Relaxed structures: R-3m NaLuS2(0001) on C2/c Bi2Se3O10(110)

10 cells of NaLuS2(0001) on 2 of Bi2Se3O10(110), with [1-210] along [001]; the film is strained by +3.9% and −2.5% in the plane and −0.2% along its normal. The learned potential PET-MAD placed the film on the substrate, for up to three pairs of terminations. DFT then relaxed up to 6 Å on each side of the interface, with the rest of the substrate held and the rest of the film rigid, and the same atoms of each slab alone.

The interface (24 Bi, 30 Lu, 30 Na, 120 O, 60 S and 36 Se atoms), relaxed in r2SCAN+rVV10:
300
Lattice="8.0286 0 0 1.9505 16.3174 0 0 0 53.76" pbc="T T F"
O 6.146 3.969 7.096
O 3.107 12.128 7.096
Se 7.084 5.338 7.518
Se 4.045 13.496 7.518
O 0.618 4.829 7.715
O 5.608 12.988 7.715
O 3.277 4.721 8.374
O 8.266 12.88 8.374
Se 2.954 6.401 8.528
Se 7.943 14.56 8.528
O 4.541 0.771 8.867
O 6.904 8.04 8.869
O 1.502 8.93 8.867
O 3.865 16.199 8.869
Bi 5.014 3.434 8.972
O 4.465 6.995 8.96
Bi 1.975 11.593 8.972
O 9.455 15.153 8.96
O 6.623 5.194 9.256
O 3.584 13.353 9.256
Se 3.075 0.798 9.594
O 2.668 2.402 9.601
Se 8.065 8.956 9.594
O 7.658 10.56 9.601
O 7.117 2.332 9.653
O 4.078 10.491 9.653
O 2.061 6.279 10.014
O 7.051 14.438 10.014
Bi 1.12 4.25 10.169
Bi 6.109 12.408 10.169
Bi 5.86 6.79 10.685
Bi 2.821 14.948 10.685
O 4.739 4.762 10.974
O 1.7 12.921 10.974
O 3.025 0.241 11.154
Se 7.001 1.764 11.207
O 8.014 8.4 11.154
Se 3.962 9.923 11.207
O 7.158 0.129 11.333
O 4.119 8.288 11.333
O 5.479 2.006 11.79
O 7.973 5.457 11.756
O 2.44 10.165 11.79
O 4.934 13.616 11.756
O 8.191 2.527 12.03
O 5.152 10.686 12.03
O 2.411 4.169 12.077
O 7.401 12.328 12.077
Se 4.007 4.433 12.516
Se 8.996 12.592 12.516
Bi 1.799 7.69 12.595
Bi 6.789 15.849 12.595
O 3.907 6.107 13.034
O 8.896 14.266 13.034
Se 7.996 4.947 13.433
O 6.212 8.015 13.441
Se 4.957 13.106 13.433
O 3.173 16.174 13.441
O 6.337 5.171 13.748
O 3.298 13.33 13.748
O 3.642 1.033 13.757
O 8.632 9.191 13.757
Se 1.983 1.257 14.072
O 8.756 6.347 14.064
Se 6.973 9.415 14.072
O 5.717 14.506 14.064
O 6.072 0.097 14.471
O 3.033 8.256 14.471
Bi 5.097 6.66 14.888
Bi 2.058 14.819 14.888
Se 5.998 1.76 15.059
Se 2.959 9.919 15.059
O 7.656 1.884 15.426
O 4.352 4.234 15.401
O 4.617 10.043 15.426
O 9.341 12.392 15.401
O 1.613 3.772 15.636
O 6.603 11.931 15.636
O 2.058 0.757 15.764
O 7.047 8.916 15.764
Se 2.982 4.407 16.311
Se 7.972 12.566 16.311
O 6.911 5.97 16.354
O 3.872 14.129 16.354
O 2.897 6.05 16.51
O 7.886 14.209 16.51
O 5.237 1.45 16.563
O 2.198 9.608 16.563
Bi 1.083 7.642 16.811
Bi 6.073 15.8 16.811
Bi 0.867 1.933 17.3
Bi 5.857 10.092 17.3
O 4.742 8.125 17.549
O 9.732 16.284 17.549
O 7.082 3.525 17.602
O 4.043 11.684 17.602
O 3.068 3.605 17.758
Se 6.997 5.168 17.8
O 8.057 11.764 17.758
Se 3.958 13.326 17.8
O 2.932 0.659 18.347
O 7.921 8.818 18.347
O 8.366 5.803 18.475
O 5.327 13.961 18.475
O 5.627 5.341 18.711
O 2.323 7.691 18.686
O 2.588 13.5 18.711
O 7.312 15.85 18.686
Se 3.981 7.815 19.053
Se 8.971 15.973 19.053
Bi 4.882 2.915 19.224
Bi 1.843 11.073 19.224
O 6.946 1.319 19.641
O 3.907 9.478 19.641
Se 3.006 0.159 20.039
O 1.223 3.228 20.048
Se 7.996 8.318 20.039
O 6.212 11.387 20.048
O 1.347 0.384 20.355
O 3.642 4.404 20.363
O 6.337 8.542 20.355
O 8.632 12.563 20.363
O 3.767 1.56 20.67
Se 1.983 4.628 20.679
O 8.756 9.718 20.67
Se 6.973 12.787 20.679
O 6.072 3.468 21.077
O 3.033 11.627 21.077
Bi 8.178 1.895 21.488
Bi 5.157 10.014 21.524
Se 5.994 5.155 21.607
Se 2.823 13.278 21.588
O 7.585 5.457 21.998
O 1.84 7.069 22.047
O 4.369 13.689 22.105
O 6.665 15.23 22.12
O 9.4 15.663 22.233
O 1.969 4.057 22.334
O 4.483 7.697 22.354
O 6.957 12.285 22.361
O 5.844 1.32 22.706
O 2.731 9.559 22.736
Se 7.909 16.02 22.846
Se 2.939 7.936 22.886
O 2.006 1.035 23.014
O 7.016 9.128 23.126
O 2.055 12.884 23.104
O 5.259 4.843 23.15
Bi 4.011 2.978 23.531
Bi 8.94 10.943 23.61
Bi 5.78 13.585 23.901
Bi 0.98 5.36 23.97
O 7.733 3.525 24.125
O 4.894 11.446 24.064
O 7.833 15.44 24.414
O 2.751 7.457 24.468
Se 1.853 0.727 24.63
O 3.153 4.572 24.719
Se 6.849 8.709 24.732
O 8.17 12.632 24.939
Bi 1.881 14.413 24.932
O 7.356 7.163 25.009
O 4.441 15.549 24.991
O 0.275 0.635 25.082
O 5.483 2.413 25.178
O 2.456 10.68 25.247
Bi 4.569 6.08 25.271
O 5.319 8.827 25.272
O 2.725 1.887 25.399
O 7.917 9.767 25.466
Se 4.018 11.306 25.538
Se 6.944 3.171 25.614
O 3.648 12.987 25.662
O 6.199 4.647 26.123
O 0.88 5.061 26.359
O 6.361 13.773 26.355
Se 7.724 12.89 26.715
O 9.027 14.005 26.877
O 3.235 6.094 27.016
Se 2.26 4.712 27.283
Na 1.423 9.512 27.419
Na 5.516 15.793 27.435
Na 7.302 6.255 27.52
Na 5.219 3.014 27.788
Na 3.3 12.983 27.908
S 7.464 8.496 29.206
S 3.393 1.997 29.333
S 7.372 2.017 29.297
S 1.449 5.226 29.319
S 3.382 8.545 29.268
S 9.42 11.741 29.279
S 5.376 11.807 29.277
S 7.354 15.028 29.347
S 3.409 15.113 29.308
S 5.402 5.219 29.353
Lu 1.371 0.96 30.724
Lu 5.399 7.5 30.658
Lu 3.428 10.73 30.744
Lu 7.365 10.744 30.675
Lu 9.382 14.002 30.728
Lu 5.42 0.874 30.76
Lu 7.321 4.112 30.823
Lu 1.439 7.604 30.761
Lu 5.382 13.994 30.793
Lu 3.489 4.148 30.883
S 7.468 6.4 32.128
S 1.395 3.172 32.222
S 3.408 6.417 32.198
S 5.425 9.646 32.199
S 1.369 9.702 32.226
S 3.356 12.93 32.227
S 7.409 12.903 32.214
S 5.344 16.218 32.249
S 9.389 16.191 32.228
S 5.423 3.101 32.312
Na 3.417 2.072 34.02
Na 7.432 2.072 34.02
Na 1.399 5.336 34.02
Na 5.413 5.336 34.02
Na 3.395 8.599 34.02
Na 7.409 8.599 34.02
Na 5.39 11.863 34.02
Na 9.405 11.863 34.02
Na 3.372 15.126 34.02
Na 7.386 15.126 34.02
S 1.416 0.964 35.812
S 5.43 0.964 35.812
S 3.411 4.228 35.812
S 7.426 4.228 35.812
S 1.393 7.491 35.812
S 5.407 7.491 35.812
S 3.389 10.755 35.812
S 7.403 10.755 35.812
S 5.385 14.018 35.812
S 9.399 14.018 35.812
Lu 1.406 3.16 37.282
Lu 5.42 3.16 37.282
Lu 3.402 6.424 37.282
Lu 7.416 6.424 37.282
Lu 1.383 9.688 37.282
Lu 5.398 9.688 37.282
Lu 3.379 12.951 37.282
Lu 7.394 12.951 37.282
Lu 5.375 16.214 37.282
Lu 9.389 16.214 37.282
S 3.417 2.093 38.752
S 7.431 2.093 38.752
S 1.398 5.356 38.752
S 5.413 5.356 38.752
S 3.394 8.62 38.752
S 7.408 8.62 38.752
S 5.39 11.883 38.752
S 9.404 11.883 38.752
S 3.371 15.147 38.752
S 7.386 15.147 38.752
Na 1.414 0.985 40.543
Na 5.428 0.985 40.543
Na 3.41 4.248 40.543
Na 7.424 4.248 40.543
Na 1.391 7.511 40.543
Na 5.406 7.511 40.543
Na 3.387 10.775 40.543
Na 7.401 10.775 40.543
Na 5.383 14.038 40.543
Na 9.397 14.038 40.543
S 1.39 3.184 42.317
S 5.44 3.167 42.322
S 3.386 6.447 42.317
S 7.435 6.43 42.322
S 1.403 9.694 42.322
S 5.382 9.711 42.317
S 3.398 12.957 42.322
S 7.378 12.974 42.317
S 5.394 16.221 42.322
S 9.374 16.238 42.317
Lu 3.4 2.134 43.766
Lu 7.453 2.104 43.821
Lu 1.42 5.367 43.821
Lu 5.396 5.397 43.766
Lu 3.416 8.631 43.821
Lu 7.391 8.661 43.766
Lu 5.412 11.894 43.821
Lu 9.387 11.924 43.766
Lu 3.354 15.188 43.766
Lu 7.407 15.158 43.821
S 1.423 1.062 45.252
S 5.414 1.052 45.301
S 3.419 4.325 45.252
S 7.41 4.315 45.301
S 1.377 7.579 45.301
S 5.415 7.589 45.252
S 3.373 10.842 45.301
S 7.411 10.852 45.252
S 5.368 14.106 45.301
S 9.407 14.116 45.252
Na 3.395 0.033 46.659
Na 5.391 3.296 46.659
Na 7.387 6.559 46.659
Na 1.354 9.823 46.659
Na 3.35 13.086 46.659

The strained slab of R-3m NaLuS2(0001) alone (30 Lu, 30 Na and 60 S atoms), relaxed in r2SCAN+rVV10:
120
Lattice="8.0286 0 0 1.9505 16.3174 0 0 0 32" pbc="T T F"
Na 5.454 3.081 6.615
Na 7.45 6.344 6.615
Na 1.417 9.608 6.615
Na 3.413 12.873 6.614
Na 5.408 16.136 6.616
S 3.431 2.064 7.986
S 7.424 2.053 8.033
S 1.392 5.316 8.033
S 5.427 5.328 7.986
S 3.388 8.58 8.032
S 7.423 8.591 7.986
S 5.383 11.844 8.032
S 9.419 11.855 7.986
S 3.386 15.118 7.986
S 7.379 15.107 8.033
Lu 1.393 1.017 9.447
Lu 3.388 4.28 9.448
Lu 5.385 7.544 9.447
Lu 7.38 10.807 9.446
Lu 9.376 14.071 9.447
Lu 5.451 0.983 9.507
Lu 7.446 4.247 9.507
Lu 1.414 7.51 9.507
Lu 3.41 10.773 9.506
Lu 5.406 14.037 9.507
S 1.427 3.196 10.943
S 5.4 3.215 10.942
S 3.423 6.46 10.943
S 7.396 6.478 10.941
S 1.363 9.742 10.941
S 5.419 9.723 10.943
S 3.359 13.005 10.941
S 7.415 12.986 10.943
S 9.41 16.25 10.943
S 5.355 16.269 10.942
Na 3.417 2.138 12.737
Na 7.432 2.138 12.737
Na 1.399 5.402 12.737
Na 5.413 5.402 12.737
Na 3.395 8.665 12.737
Na 7.409 8.665 12.737
Na 5.39 11.929 12.737
Na 9.405 11.929 12.737
Na 3.372 15.192 12.737
Na 7.386 15.192 12.737
S 1.416 1.03 14.528
S 5.43 1.03 14.528
S 3.411 4.293 14.528
S 7.426 4.293 14.528
S 1.393 7.557 14.528
S 5.407 7.557 14.528
S 3.389 10.82 14.528
S 7.403 10.82 14.528
S 5.385 14.084 14.528
S 9.399 14.084 14.528
Lu 1.406 3.226 15.999
Lu 5.42 3.226 15.999
Lu 3.402 6.49 15.999
Lu 7.416 6.49 15.999
Lu 1.383 9.753 15.999
Lu 5.398 9.753 15.999
Lu 3.379 13.017 15.999
Lu 7.394 13.017 15.999
Lu 5.375 16.28 15.999
Lu 9.389 16.28 15.999
S 3.417 2.159 17.468
S 7.431 2.159 17.468
S 1.398 5.422 17.468
S 5.413 5.422 17.468
S 3.394 8.686 17.468
S 7.408 8.686 17.468
S 5.39 11.949 17.468
S 9.404 11.949 17.468
S 3.371 15.213 17.468
S 7.386 15.213 17.468
Na 1.414 1.05 19.259
Na 5.428 1.05 19.259
Na 3.41 4.314 19.259
Na 7.424 4.314 19.259
Na 1.391 7.577 19.259
Na 5.406 7.577 19.259
Na 3.387 10.841 19.259
Na 7.401 10.841 19.259
Na 5.383 14.104 19.259
Na 9.397 14.104 19.259
S 1.39 3.249 21.034
S 5.44 3.233 21.038
S 3.386 6.513 21.034
S 7.435 6.496 21.038
S 1.403 9.76 21.038
S 5.382 9.776 21.034
S 3.398 13.023 21.038
S 7.378 13.04 21.034
S 5.394 16.287 21.038
S 9.374 16.303 21.034
Lu 3.4 2.2 22.483
Lu 7.453 2.17 22.538
Lu 1.42 5.433 22.538
Lu 5.396 5.463 22.483
Lu 3.416 8.697 22.538
Lu 7.391 8.727 22.483
Lu 5.412 11.96 22.538
Lu 9.387 11.99 22.483
Lu 7.408 15.223 22.538
Lu 3.354 15.254 22.483
S 1.423 1.127 23.969
S 5.414 1.117 24.017
S 3.419 4.391 23.969
S 7.41 4.381 24.017
S 1.377 7.644 24.017
S 5.415 7.654 23.969
S 3.373 10.908 24.017
S 7.411 10.918 23.969
S 5.368 14.171 24.017
S 9.407 14.181 23.969
Na 3.395 0.098 25.375
Na 5.391 3.362 25.375
Na 7.387 6.625 25.375
Na 1.354 9.889 25.375
Na 3.35 13.152 25.375
